Relaxed structures from a DFT study of B at the coincidence interface of Rh(111) with O-terminated α-quartz SiO2(0001)

They can include metastable forms and reference structures, such as a clean host or a free molecule. Learned potentials proposed many of the starting structures, and made any amorphous part.

A periodic cell (BO48Rh92Si20), relaxed in r2SCAN with the first 25 atoms held:
161
Lattice="9.4058 2.3273 0 -6.7184 6.982 0 1.2485 0.1723 25.9086" pbc="T T T"
Si 6.759 2.801 22.11
Si -1.368 5.138 22.058
Si 3.538 5.823 22.062
Si 2.086 1.313 22.208
O 3.373 4.377 22.746
O -1.417 3.805 22.944
O 6.399 4.162 22.872
O -1.533 6.417 23.088
O -4.511 6.906 23.083
O 6.554 1.607 23.213
O 1.36 2.375 23.244
O 3.611 6.901 23.314
Rh -2.983 6.443 24.559
Rh 3.714 4.147 24.734
Rh -0.254 1.803 24.829
Rh 5.121 1.808 24.815
Rh 1.062 4.144 24.845
Rh 6.403 4.155 24.824
Rh -0.327 6.392 24.82
Rh 5.032 6.444 24.834
Rh 1.053 8.769 24.837
Rh 3.719 8.832 24.817
Rh 2.431 1.874 24.937
Rh -1.655 4.065 24.865
Rh 2.333 6.461 24.858
Rh 2.515 0.866 1.034
Rh 3.832 3.197 1.028
Rh 6.527 3.209 1.032
Rh -2.915 5.52 1.044
Rh -0.211 5.514 1.024
Rh 5.149 5.525 1.04
Rh 1.16 7.865 1.039
Rh -0.186 0.851 1.099
Rh -1.555 3.199 1.098
Rh 1.162 3.204 1.103
Rh 2.486 5.517 1.104
Rh -1.539 7.833 1.107
Rh 3.851 7.855 1.052
Rh 2.5 2.399 3.241
Rh 7.871 2.394 3.233
Rh -4.224 4.738 3.225
Rh 3.843 4.723 3.238
Rh -0.195 7.048 3.238
Rh -5.562 7.052 3.243
Rh -0.188 2.401 3.257
Rh 5.191 2.395 3.259
Rh -1.542 4.722 3.264
Rh 1.153 4.736 3.252
Rh 6.532 4.721 3.252
Rh -2.87 7.053 3.265
Rh 2.495 7.051 3.273
Rh 1.163 1.617 5.442
Rh 6.531 1.627 5.44
Rh -2.874 3.948 5.437
Rh 2.501 3.944 5.432
Rh 5.189 3.948 5.431
Rh 7.883 3.947 5.441
Rh -0.189 3.951 5.436
Rh -4.217 6.274 5.441
Rh -1.531 6.274 5.443
Rh 1.163 6.285 5.437
Rh 3.848 6.279 5.439
Rh 2.507 8.606 5.446
Rh 3.844 1.617 5.45
Rh -0.18 0.846 7.642
Rh 2.498 0.835 7.635
Rh -1.51 3.167 7.644
Rh 1.155 3.181 7.626
Rh 3.849 3.173 7.627
Rh 6.546 3.169 7.639
Rh -2.854 5.494 7.638
Rh -0.169 5.516 7.609
Rh 2.505 5.496 7.633
Rh 5.206 5.51 7.59
Rh -1.519 7.833 7.647
Rh 1.173 7.831 7.63
Rh 3.842 7.819 7.657
Rh 2.498 2.337 9.818
Rh -0.157 2.39 9.839
Rh 5.193 2.417 9.801
Rh -1.514 4.698 9.833
Rh 1.158 4.746 9.794
Rh 3.873 4.745 9.751
Rh 6.562 4.718 9.785
Rh -5.538 7.026 9.83
Rh -2.87 7.035 9.798
Rh 5.206 7.05 9.795
Rh -0.177 7.057 9.795
Rh 7.896 2.397 9.852
Rh 2.522 7.04 9.9
Rh 2.53 3.933 11.839
Rh 3.865 1.641 11.921
Rh 6.533 1.661 11.947
Rh -2.848 3.945 11.927
Rh 5.212 3.953 11.907
Rh -1.517 6.249 11.91
Rh 1.197 1.562 12.039
Rh -0.135 3.97 11.98
Rh 7.886 4.003 12.02
Rh -4.175 6.252 12.043
Rh 1.137 6.339 12.005
Rh 3.866 6.269 12
Rh 2.513 8.597 12.005
O 5.442 5.816 13.639
O 9.84 2.505 13.702
O 4.688 1.484 13.804
B 2.272 3.848 13.798
O 8.061 4.408 13.997
O 1.069 4.355 14.218
O -3.82 6.068 14.228
O 0.205 6.861 14.241
Rh -1.838 6.553 14.346
O 3.262 3.588 14.677
Si 9.029 3.405 14.801
Si 5.743 6.873 14.828
Si 4.26 2.398 15.099
Si 0.996 5.757 15.09
O -2.061 4.715 15.375
O 2.488 6.245 15.434
O 0.83 1.797 15.639
O 5.586 3.039 15.714
O 8.175 2.527 15.892
O 3.461 1.448 16.129
O 4.954 6.414 16.157
O 0.291 5.255 16.449
Si 1.949 1.418 16.737
Si 6.777 2.54 16.695
Si 3.472 6.055 16.703
Si -1.201 4.793 16.809
O -0.33 8.049 17.229
O 3.359 4.581 17.348
O -4.999 6.915 17.297
O -1.227 3.322 17.419
O -1.727 5.917 17.844
O 1.869 2.486 17.938
O 3.051 7.084 17.863
O 6.779 3.532 17.962
Si 2.552 3.814 18.535
Si -1.005 7.249 18.47
Si 3.694 8.422 18.485
Si 7.335 4.901 18.581
O 6.124 5.866 19.001
O 9.209 2.287 19.132
O 4.527 1.085 19.193
O 1.376 4.709 19.154
O 0.177 6.956 19.533
O 4.779 8.049 19.606
O 3.591 3.461 19.712
O -1.104 2.294 19.843
Si 5.697 6.87 20.194
Si 1.029 5.805 20.285
Si 4.356 2.2 20.362
Si 9.09 3.311 20.375
O 5.835 2.636 20.803
O 1.172 1.307 20.878
O -2.427 5.253 20.854
O 2.376 6.309 21.019
O 4.926 5.988 21.273
O 0.112 5.17 21.427
O 8.293 2.668 21.61
O 3.567 1.643 21.654

A slab (BO48Rh92Si20), relaxed in r2SCAN with the first 25 atoms held:
161
Lattice="9.4058 2.3273 0 -6.7184 6.982 0 0 0 39.36" pbc="T T F"
Si 6.759 2.801 15.211
Si -1.368 5.138 15.159
Si 3.538 5.823 15.162
Si 2.086 1.313 15.308
O 3.373 4.377 15.846
O -1.417 3.805 16.044
O 6.399 4.162 15.973
O -1.533 6.417 16.189
O -4.511 6.906 16.183
O 1.36 2.375 16.344
O -0.164 8.589 16.314
O 3.611 6.901 16.414
Rh -2.983 6.443 17.659
Rh 3.714 4.147 17.835
Rh -0.254 1.803 17.93
Rh 5.121 1.808 17.916
Rh 1.062 4.144 17.946
Rh 6.403 4.155 17.924
Rh -0.327 6.392 17.92
Rh 5.032 6.444 17.935
Rh -5.687 6.505 17.917
Rh 1.053 8.769 17.938
Rh 2.431 1.874 18.037
Rh -1.655 4.065 17.965
Rh 2.333 6.461 17.959
O -1.007 1.523 6.525
O 3.76 2.567 6.522
O -4.148 4.896 6.54
O 0.379 6.108 6.5
O 3.199 3.74 7.469
O -4.702 6.044 7.519
O -0.066 7.27 7.524
O -1.518 2.645 7.561
Si 0.858 6.036 8.043
Si -0.591 1.414 8.086
Si 4.126 2.56 8.098
Si -3.802 4.829 8.119
O 2.368 6.277 8.491
O 0.897 1.687 8.586
O 5.585 2.907 8.636
O -2.352 5.137 8.696
O 3.456 1.51 9.123
O 8.156 2.642 9.066
O 0.229 5.002 9.105
O 4.897 6.104 9.116
Si 1.97 1.364 9.743
Si 6.691 2.545 9.748
Si 3.394 5.96 9.691
Si -1.22 4.815 9.791
O 3.217 4.478 10.315
O -4.935 6.851 10.319
O -0.268 8.047 10.334
O -1.295 3.298 10.352
O 3.126 7.01 10.893
O 1.786 2.401 10.976
O 6.607 3.58 10.986
O -1.406 5.822 11.043
Si -5.677 6.042 11.511
Si -2.098 2.58 11.568
Si 2.478 3.737 11.56
Si -0.883 7.244 11.599
O -3.244 3.576 12.082
O 1.358 4.685 12.22
O 2.532 9.228 12.166
O -2.123 8.009 12.3
O 3.555 3.382 12.709
O -4.617 5.714 12.672
O 0.301 7.035 12.678
O -1.087 2.246 12.791
Si -3.703 4.544 13.283
Si -0.312 0.957 13.398
Si 4.353 2.175 13.425
Si 1.047 5.783 13.368
O 5.796 2.666 13.923
O 1.147 1.295 13.987
O -2.452 5.267 13.986
O 2.384 6.27 14.119
O 4.922 5.985 14.36
O 0.097 5.159 14.495
O 8.267 2.674 14.641
O 3.553 1.639 14.726
Rh 5.074 3.373 20.044
Rh 7.769 3.385 20.046
Rh 1.03 5.691 20.042
Rh 1.056 1.028 20.118
Rh 3.757 1.039 20.054
Rh -3.015 3.375 20.059
Rh -0.314 3.374 20.117
Rh 2.403 3.378 20.123
Rh -4.314 5.702 20.073
Rh -1.672 5.696 20.06
Rh 3.726 5.689 20.122
Rh -0.295 8.009 20.129
Rh 2.404 8.038 20.059
Rh -1.639 2.571 22.279
Rh 1.047 2.579 22.288
Rh 3.738 2.573 22.259
Rh 6.425 2.575 22.281
Rh 9.105 2.57 22.254
Rh -2.989 4.915 22.255
Rh -0.309 4.9 22.29
Rh 2.387 4.91 22.284
Rh 5.077 4.902 22.267
Rh -4.329 7.228 22.271
Rh -1.63 7.231 22.294
Rh 1.042 7.225 22.278
Rh 3.732 7.228 22.299
Rh -0.299 1.805 24.469
Rh 2.397 1.8 24.476
Rh 5.077 1.799 24.479
Rh -1.65 4.128 24.472
Rh 1.042 4.129 24.48
Rh 3.734 4.121 24.467
Rh 6.417 4.129 24.469
Rh -0.298 6.45 24.485
Rh -5.668 6.457 24.475
Rh -2.981 6.453 24.472
Rh 2.389 6.453 24.478
Rh 5.076 6.451 24.479
Rh 1.043 8.784 24.471
Rh 1.036 1.032 26.656
Rh 3.726 1.03 26.674
Rh -0.299 3.348 26.691
Rh 7.761 3.339 26.664
Rh -2.98 3.35 26.673
Rh 2.388 3.358 26.679
Rh 5.075 3.352 26.677
Rh -4.336 5.683 26.682
Rh -1.637 5.682 26.679
Rh 1.052 5.689 26.682
Rh 3.741 5.683 26.682
Rh -0.293 8.01 26.695
Rh 2.4 8.017 26.665
Rh 9.112 2.584 28.848
Rh -2.981 4.909 28.844
Rh -1.649 7.227 28.847
Rh -1.639 2.585 28.869
Rh 1.046 2.584 28.857
Rh 3.732 2.582 28.857
Rh 6.418 2.579 28.862
Rh -0.295 4.903 28.862
Rh 2.385 4.908 28.858
Rh 5.081 4.908 28.862
Rh -4.323 7.235 28.863
Rh 1.04 7.223 28.87
Rh 3.731 7.23 28.865
Rh -0.292 1.779 31.005
Rh 2.393 1.794 31.015
Rh 5.066 1.814 31.026
Rh -1.716 4.063 31.047
Rh 3.739 4.134 31.016
Rh 6.415 4.109 31.016
Rh -5.666 6.46 31.007
Rh -3.01 6.466 31.016
Rh 2.403 6.477 31.008
Rh 5.064 6.456 31.029
Rh -0.287 6.554 31.048
Rh 1.064 8.797 31.011
Rh 1.11 4.098 31.1
B -0.275 4.892 32.291
Rh -1.785 5.753 33.113

A slab (O48Rh92Si20, net moment 5 μB), relaxed in r2SCAN with the first 25 atoms held:
160
Lattice="9.4058 2.3273 0 -6.7184 6.982 0 0 0 39.36" pbc="T T F"
Si 6.759 2.801 15.211
Si -1.368 5.138 15.159
Si 3.538 5.823 15.162
Si 2.086 1.313 15.308
O 3.373 4.377 15.846
O -1.417 3.805 16.044
O 6.399 4.162 15.973
O -1.533 6.417 16.189
O -4.511 6.906 16.183
O 1.36 2.375 16.344
O -0.164 8.589 16.314
O 3.611 6.901 16.414
Rh -2.983 6.443 17.659
Rh 3.714 4.147 17.835
Rh -0.254 1.803 17.93
Rh 5.121 1.808 17.916
Rh 1.062 4.144 17.946
Rh 6.403 4.155 17.924
Rh -0.327 6.392 17.92
Rh 5.032 6.444 17.935
Rh -5.687 6.505 17.917
Rh 1.053 8.769 17.938
Rh 2.431 1.874 18.037
Rh -1.655 4.065 17.965
Rh 2.333 6.461 17.959
O -1.007 1.519 6.525
O 3.76 2.563 6.522
O -4.149 4.9 6.54
O 0.379 6.113 6.5
O 3.2 3.737 7.468
O -4.704 6.046 7.522
O -0.067 7.272 7.526
O -1.517 2.642 7.559
Si 0.857 6.037 8.043
Si -0.59 1.413 8.086
Si 4.127 2.559 8.098
Si -3.803 4.83 8.12
O 2.366 6.277 8.492
O 0.897 1.686 8.586
O 5.585 2.906 8.635
O -2.353 5.136 8.695
O 3.457 1.509 9.123
O 8.157 2.641 9.067
O 0.228 5.002 9.104
O 4.896 6.104 9.115
Si 1.97 1.363 9.743
Si 6.691 2.544 9.748
Si 3.393 5.959 9.691
Si -1.221 4.814 9.791
O 3.216 4.478 10.315
O -4.935 6.85 10.319
O -0.268 8.047 10.335
O -1.295 3.297 10.351
O 3.126 7.009 10.893
O 1.786 2.4 10.976
O 6.607 3.579 10.986
O -1.407 5.822 11.042
Si -5.677 6.041 11.511
Si -2.098 2.58 11.568
Si 2.478 3.736 11.56
Si -0.884 7.244 11.598
O -3.244 3.576 12.082
O 1.358 4.684 12.221
O 2.532 9.227 12.166
O -2.123 8.009 12.3
O 3.555 3.381 12.708
O -4.617 5.714 12.672
O 0.301 7.034 12.678
O -1.087 2.245 12.791
Si -3.703 4.544 13.283
Si -0.312 0.957 13.398
Si 4.353 2.175 13.425
Si 1.047 5.782 13.368
O 5.796 2.665 13.923
O 1.147 1.295 13.987
O -2.452 5.267 13.986
O 2.384 6.27 14.118
O 4.922 5.985 14.36
O 0.097 5.159 14.496
O 8.267 2.674 14.641
O 3.553 1.639 14.726
Rh 5.075 3.373 20.044
Rh 7.77 3.384 20.047
Rh 1.03 5.691 20.042
Rh 1.056 1.027 20.119
Rh 3.758 1.039 20.054
Rh -3.015 3.375 20.058
Rh -0.313 3.373 20.117
Rh 2.403 3.378 20.122
Rh -4.314 5.702 20.072
Rh -1.672 5.695 20.062
Rh 3.726 5.689 20.123
Rh -0.295 8.008 20.129
Rh 2.404 8.038 20.06
Rh -1.638 2.572 22.28
Rh 1.047 2.579 22.288
Rh 3.738 2.573 22.259
Rh 6.425 2.575 22.282
Rh 9.105 2.57 22.255
Rh -2.988 4.915 22.254
Rh -0.308 4.9 22.29
Rh 2.387 4.91 22.283
Rh 5.078 4.901 22.266
Rh -4.329 7.228 22.271
Rh -1.63 7.231 22.295
Rh 1.042 7.225 22.278
Rh 3.733 7.227 22.297
Rh -0.297 1.804 24.47
Rh 2.398 1.799 24.477
Rh 5.077 1.8 24.479
Rh -1.65 4.129 24.473
Rh 1.044 4.129 24.478
Rh 3.735 4.122 24.468
Rh 6.416 4.132 24.469
Rh -5.667 6.454 24.472
Rh -2.983 6.453 24.472
Rh -0.299 6.451 24.485
Rh 2.39 6.454 24.478
Rh 5.077 6.453 24.475
Rh 1.043 8.784 24.472
Rh 1.034 1.041 26.655
Rh 3.73 1.026 26.679
Rh 7.761 3.337 26.659
Rh -2.981 3.353 26.675
Rh -0.302 3.352 26.691
Rh 2.387 3.358 26.677
Rh 5.075 3.352 26.675
Rh -4.33 5.685 26.684
Rh -1.637 5.682 26.683
Rh 1.05 5.688 26.681
Rh 3.736 5.682 26.688
Rh -0.293 8.007 26.696
Rh 2.405 8.017 26.657
Rh 9.11 2.581 28.841
Rh -1.644 2.582 28.858
Rh 1.048 2.582 28.858
Rh 3.737 2.576 28.858
Rh 6.419 2.581 28.862
Rh -2.98 4.907 28.859
Rh -0.301 4.909 28.865
Rh 2.388 4.905 28.86
Rh 5.081 4.908 28.86
Rh -4.324 7.232 28.856
Rh -1.643 7.228 28.864
Rh 1.046 7.231 28.859
Rh 3.736 7.233 28.862
Rh -0.302 1.8 31.003
Rh 2.386 1.802 31.007
Rh 5.075 1.812 31.023
Rh 1.055 4.129 31.022
Rh 3.732 4.129 31.013
Rh 6.423 4.13 31.01
Rh -5.674 6.463 31.003
Rh 2.387 6.462 31.009
Rh 5.07 6.451 31.024
Rh 1.052 8.783 31.004
Rh -1.639 4.063 31.07
Rh -3.043 6.487 31.066
Rh -0.244 6.496 31.07
Rh -1.641 5.677 32.925

A slab (BO48Rh92Si20), relaxed in r2SCAN with the first 25 atoms held:
161
Lattice="9.4058 2.3273 0 -6.7184 6.982 0 0 0 39.36" pbc="T T F"
Si 6.759 2.801 15.211
Si -1.368 5.138 15.159
Si 3.538 5.823 15.162
Si 2.086 1.313 15.308
O 3.373 4.377 15.846
O -1.417 3.805 16.044
O 6.399 4.162 15.973
O -1.533 6.417 16.189
O -4.511 6.906 16.183
O 1.36 2.375 16.344
O -0.164 8.589 16.314
O 3.611 6.901 16.414
Rh -2.983 6.443 17.659
Rh 3.714 4.147 17.835
Rh -0.254 1.803 17.93
Rh 5.121 1.808 17.916
Rh 1.062 4.144 17.946
Rh 6.403 4.155 17.924
Rh -0.327 6.392 17.92
Rh 5.032 6.444 17.935
Rh -5.687 6.505 17.917
Rh 1.053 8.769 17.938
Rh 2.431 1.874 18.037
Rh -1.655 4.065 17.965
Rh 2.333 6.461 17.959
O -1.006 1.523 6.525
O 3.759 2.567 6.521
O -4.148 4.897 6.54
O 0.38 6.108 6.499
O 3.198 3.739 7.469
O -4.702 6.046 7.52
O -0.065 7.27 7.523
O -1.517 2.645 7.56
Si 0.859 6.036 8.043
Si -0.591 1.415 8.086
Si 4.126 2.559 8.098
Si -3.802 4.83 8.12
O 2.368 6.277 8.491
O 0.896 1.687 8.587
O 5.585 2.907 8.635
O -2.351 5.137 8.695
O 3.456 1.509 9.122
O 8.156 2.642 9.066
O 0.23 5.002 9.105
O 4.897 6.106 9.117
Si 1.97 1.364 9.743
Si 6.691 2.545 9.748
Si 3.394 5.96 9.692
Si -1.22 4.815 9.791
O 3.217 4.478 10.316
O -4.935 6.851 10.319
O -0.268 8.048 10.334
O -1.295 3.298 10.351
O 3.126 7.01 10.893
O 1.787 2.401 10.976
O 6.607 3.58 10.985
O -1.406 5.823 11.042
Si -5.677 6.042 11.511
Si -2.098 2.58 11.568
Si 2.479 3.737 11.56
Si -0.884 7.244 11.598
O -3.244 3.576 12.082
O 1.358 4.685 12.22
O 2.532 9.228 12.166
O -2.123 8.009 12.3
O 3.555 3.382 12.709
O -4.617 5.714 12.672
O 0.301 7.035 12.678
O -1.087 2.246 12.791
Si -3.703 4.544 13.283
Si -0.313 0.957 13.398
Si 4.353 2.175 13.425
Si 1.046 5.783 13.368
O 5.796 2.666 13.923
O 1.147 1.296 13.987
O -2.452 5.268 13.986
O 2.384 6.27 14.119
O 4.922 5.984 14.359
O 0.097 5.159 14.495
O 8.267 2.674 14.641
O 3.553 1.639 14.726
Rh 5.076 3.374 20.044
Rh 7.771 3.383 20.047
Rh 1.029 5.691 20.043
Rh 1.056 1.027 20.118
Rh 3.757 1.04 20.055
Rh -3.014 3.374 20.058
Rh -0.313 3.374 20.117
Rh 2.404 3.378 20.123
Rh -4.314 5.701 20.072
Rh -1.672 5.696 20.059
Rh 3.727 5.689 20.123
Rh -0.296 8.009 20.129
Rh 2.404 8.038 20.058
Rh -1.639 2.572 22.275
Rh 1.047 2.579 22.289
Rh 3.737 2.573 22.263
Rh 6.425 2.576 22.285
Rh 9.105 2.572 22.257
Rh -2.987 4.916 22.253
Rh -0.307 4.899 22.291
Rh 2.388 4.91 22.283
Rh 5.077 4.9 22.266
Rh -4.327 7.229 22.27
Rh -1.629 7.231 22.294
Rh 1.043 7.224 22.276
Rh 3.732 7.228 22.296
Rh -0.299 1.802 24.47
Rh 2.395 1.796 24.48
Rh 5.079 1.798 24.479
Rh -1.65 4.13 24.472
Rh 1.045 4.134 24.48
Rh 3.739 4.122 24.47
Rh 6.419 4.128 24.467
Rh -5.672 6.452 24.471
Rh -2.985 6.452 24.47
Rh -0.298 6.456 24.484
Rh 2.392 6.458 24.476
Rh 5.077 6.453 24.474
Rh 1.044 8.784 24.477
Rh 1.055 1.037 26.654
Rh 3.736 1.027 26.676
Rh -0.297 3.344 26.677
Rh -2.983 3.351 26.667
Rh 2.384 3.365 26.665
Rh 5.076 3.354 26.68
Rh 7.768 3.353 26.677
Rh -4.329 5.68 26.684
Rh -1.634 5.676 26.681
Rh 1.047 5.687 26.683
Rh 3.735 5.684 26.687
Rh -0.29 8.014 26.699
Rh 2.397 8.016 26.674
Rh 3.73 2.58 28.846
Rh 9.111 2.582 28.838
Rh -1.637 7.234 28.839
Rh -1.647 2.577 28.86
Rh 1.05 2.572 28.857
Rh 6.421 2.575 28.878
Rh -2.982 4.91 28.858
Rh -0.293 4.9 28.853
Rh 2.389 4.91 28.858
Rh 5.082 4.902 28.858
Rh -4.324 7.231 28.862
Rh 1.044 7.24 28.875
Rh 3.727 7.237 28.86
Rh -0.306 1.801 31.004
Rh 2.375 1.8 31.014
Rh -1.648 4.124 31.017
Rh 1.048 4.118 31.008
Rh 3.725 4.133 31.006
Rh 6.411 4.151 31.018
Rh -3.006 6.44 31.022
Rh 2.408 6.446 31.017
Rh -5.68 6.455 31.008
Rh 5.072 6.457 31.009
Rh 5.01 1.838 31.064
Rh -0.286 6.38 31.066
Rh 1.083 8.811 31.126
B -0.249 8.044 32.37
Rh -1.756 7.145 33.137

A slab (BO48Rh92Si20, net moment 5.1 μB), relaxed in r2SCAN with the first 25 atoms held:
161
Lattice="9.4058 2.3273 0 -6.7184 6.982 0 0 0 39.36" pbc="T T F"
Si 6.759 2.801 15.211
Si -1.368 5.138 15.159
Si 3.538 5.823 15.162
Si 2.086 1.313 15.308
O 3.373 4.377 15.846
O -1.417 3.805 16.044
O 6.399 4.162 15.973
O -1.533 6.417 16.189
O -4.511 6.906 16.183
O 1.36 2.375 16.344
O -0.164 8.589 16.314
O 3.611 6.901 16.414
Rh -2.983 6.443 17.659
Rh 3.714 4.147 17.835
Rh -0.254 1.803 17.93
Rh 5.121 1.808 17.916
Rh 1.062 4.144 17.946
Rh 6.403 4.155 17.924
Rh -0.327 6.392 17.92
Rh 5.032 6.444 17.935
Rh -5.687 6.505 17.917
Rh 1.053 8.769 17.938
Rh 2.431 1.874 18.037
Rh -1.655 4.065 17.965
Rh 2.333 6.461 17.959
O -1.007 1.522 6.525
O 3.759 2.567 6.522
O -4.148 4.897 6.542
O 0.38 6.108 6.5
O 3.197 3.739 7.469
O -4.702 6.046 7.521
O -0.065 7.269 7.523
O -1.518 2.644 7.559
Si 0.859 6.036 8.043
Si -0.591 1.414 8.086
Si 4.125 2.56 8.099
Si -3.802 4.83 8.121
O 2.369 6.277 8.491
O 0.896 1.686 8.587
O 5.583 2.908 8.636
O -2.351 5.137 8.696
O 3.455 1.509 9.122
O 8.155 2.641 9.066
O 0.23 5.002 9.106
O 4.898 6.105 9.117
Si 1.969 1.363 9.743
Si 6.69 2.545 9.748
Si 3.395 5.96 9.692
Si -1.219 4.814 9.792
O 3.217 4.478 10.316
O -4.935 6.85 10.319
O -0.269 8.047 10.334
O -1.295 3.297 10.352
O 3.126 7.01 10.893
O 1.786 2.4 10.976
O 6.607 3.579 10.986
O -1.406 5.822 11.043
Si -5.678 6.042 11.511
Si -2.098 2.58 11.568
Si 2.479 3.736 11.56
Si -0.884 7.244 11.599
O -3.243 3.576 12.083
O 1.358 4.684 12.221
O 2.532 9.227 12.166
O -2.122 8.008 12.301
O 3.555 3.381 12.708
O -4.617 5.713 12.672
O 0.302 7.034 12.678
O -1.087 2.246 12.791
Si -3.703 4.544 13.283
Si -0.312 0.957 13.398
Si 4.353 2.175 13.425
Si 1.047 5.782 13.368
O 5.796 2.666 13.923
O 1.147 1.295 13.987
O -2.453 5.268 13.987
O 2.384 6.27 14.119
O 4.922 5.984 14.36
O 0.096 5.159 14.495
O 8.267 2.674 14.642
O 3.553 1.639 14.727
Rh 5.074 3.371 20.043
Rh 7.769 3.383 20.048
Rh 1.031 5.692 20.043
Rh 1.054 1.028 20.118
Rh 3.756 1.04 20.055
Rh -3.014 3.373 20.059
Rh -0.313 3.374 20.117
Rh 2.403 3.378 20.122
Rh -4.315 5.702 20.072
Rh -1.671 5.696 20.062
Rh 3.727 5.689 20.123
Rh -0.295 8.009 20.128
Rh 2.403 8.039 20.059
Rh -1.639 2.573 22.276
Rh 1.048 2.578 22.291
Rh 3.738 2.574 22.261
Rh 6.425 2.577 22.283
Rh 9.106 2.572 22.257
Rh -2.987 4.916 22.253
Rh -0.308 4.898 22.293
Rh 2.388 4.91 22.283
Rh 5.077 4.903 22.268
Rh -4.325 7.228 22.272
Rh -1.629 7.231 22.294
Rh 1.042 7.224 22.274
Rh 3.733 7.228 22.296
Rh -0.296 1.801 24.471
Rh 2.397 1.8 24.48
Rh 5.077 1.798 24.478
Rh -1.646 4.126 24.475
Rh 1.048 4.13 24.479
Rh 3.734 4.12 24.468
Rh 6.416 4.124 24.466
Rh -5.672 6.459 24.472
Rh -2.98 6.458 24.476
Rh -0.293 6.454 24.485
Rh 2.392 6.458 24.474
Rh 5.074 6.456 24.477
Rh 1.045 8.784 24.473
Rh -2.971 3.353 26.645
Rh 1.044 1.03 26.673
Rh 3.73 1.03 26.683
Rh -0.29 3.352 26.686
Rh 2.385 3.362 26.682
Rh 5.077 3.355 26.676
Rh 7.771 3.357 26.67
Rh -4.333 5.669 26.665
Rh -1.645 5.687 26.666
Rh 1.047 5.686 26.68
Rh 3.735 5.676 26.686
Rh -0.294 8.015 26.696
Rh 2.397 8.012 26.669
Rh -2.982 4.908 28.845
Rh -0.308 4.915 28.848
Rh 5.085 4.908 28.835
Rh -4.321 7.23 28.845
Rh -1.635 2.588 28.858
Rh 1.063 2.579 28.877
Rh 3.731 2.579 28.873
Rh 6.417 2.583 28.859
Rh 9.109 2.581 28.851
Rh 2.389 4.899 28.866
Rh -1.645 7.238 28.871
Rh 1.044 7.227 28.861
Rh 3.732 7.23 28.855
Rh -0.32 1.782 31.016
Rh 5.107 1.884 31.044
Rh -1.646 4.122 31.013
Rh 6.43 4.138 31.009
Rh -3.058 6.392 31.023
Rh -0.225 6.429 31.048
Rh -5.684 6.457 31.007
Rh 2.391 6.487 31.02
Rh 5.069 6.455 31.004
Rh 1.054 8.793 31.012
Rh 2.398 1.723 31.143
Rh 0.976 4.148 31.114
Rh 3.796 4.181 31.112
B 2.392 3.369 32.219
Rh -1.679 7.244 32.872
